Relaxed structures: Si0.25Ge0.625Sn0.125/Si0.71875Ge0.28125 on Si0.75Ge0.25(001)

Each layer is strained to the substrate's lattice, and an alloy is one quasirandom cell.

A superlattice of the two layers (Ge44Si47Sn5), relaxed in r2SCAN:
96
Lattice="7.7584 0 0 0 7.7584 0 0 0 34.0572" pbc="T T T"
Ge 3.749 0 0.682
Ge -0.001 3.894 0.749
Ge 3.876 3.89 0.734
Ge 0.127 7.752 0.684
Ge 1.942 3.911 2.196
Ge 5.812 3.911 2.212
Si 1.94 7.741 2.222
Sn 5.816 7.732 2.179
Ge 1.935 1.943 3.608
Si 1.946 5.828 3.618
Ge 5.814 2.018 3.679
Ge 5.808 5.749 3.787
Ge 0.001 1.977 5.081
Ge 3.868 1.976 5.083
Ge 0.077 5.802 5.121
Ge 3.795 5.803 5.156
Ge 0.089 0.037 6.515
Si 3.785 0.055 6.467
Si 3.866 3.844 6.55
Ge 7.754 3.863 6.598
Si 1.988 0.161 7.927
Ge 1.982 3.735 7.952
Ge 5.758 3.873 8.044
Sn 5.769 7.748 8.041
Sn 2.016 5.847 9.353
Si 1.987 1.932 9.478
Si 5.701 5.718 9.533
Ge 5.793 2.013 9.634
Ge 0.089 1.969 10.965
Si 3.815 1.955 10.974
Sn 7.687 5.791 11.047
Ge 3.914 5.772 11.054
Ge 3.786 0.031 12.391
Ge 0.115 0.109 12.503
Ge 3.856 3.817 12.492
Ge 0.024 3.768 12.587
Si 1.977 7.741 13.95
Sn 5.798 0.052 13.974
Ge 5.803 3.805 13.976
Ge 1.962 3.88 14.011
Ge 1.969 1.893 15.403
Ge 5.825 5.722 15.448
Si 1.949 5.846 15.371
Ge 5.802 2.017 15.577
Ge 3.841 5.78 16.843
Ge 0.051 1.94 16.908
Ge 3.835 1.969 16.94
Ge 0.052 5.809 16.853
Si 0.045 3.885 18.286
Si 3.844 3.897 18.314
Si 0.017 7.745 18.284
Ge 3.873 7.734 18.309
Si 5.855 0.011 19.647
Si 5.83 3.865 19.601
Si 1.935 3.89 19.677
Si 1.913 7.745 19.687
Si 1.937 1.948 21.015
Si 5.829 1.948 20.995
Si 1.93 5.807 21.036
Ge 5.835 5.807 21.017
Si 0.004 1.967 22.367
Si 3.882 1.962 22.354
Si 0.028 5.79 22.407
Si 3.858 5.794 22.377
Ge 3.845 -0.001 23.74
Si 3.895 3.878 23.736
Ge 0.039 0.008 23.757
Si 7.748 3.871 23.753
Ge 1.945 3.878 25.145
Si 5.818 3.883 25.096
Ge 5.815 7.755 25.147
Si 1.949 0.001 25.196
Si 1.964 1.929 26.535
Ge 5.794 1.979 26.529
Si 1.939 5.83 26.557
Ge 5.822 5.78 26.551
Ge 0.027 1.945 27.932
Si 3.854 1.97 27.915
Si 0.022 5.815 27.94
Si 3.859 5.792 27.922
Ge 3.874 0.007 29.29
Si 0.004 3.9 29.309
Si 3.873 3.876 29.29
Si 0.005 7.74 29.309
Si 1.941 3.88 30.638
Si 1.917 0.002 30.686
Si 5.84 0.026 30.662
Si 5.816 3.859 30.652
Si 5.824 1.939 32.042
Si 1.932 1.967 32.007
Si 1.939 5.794 31.998
Ge 5.817 5.826 32.037
Si 0.021 1.96 33.386
Si 3.856 1.954 33.37
Si 0.046 5.805 33.381
Si 3.83 5.812 33.38
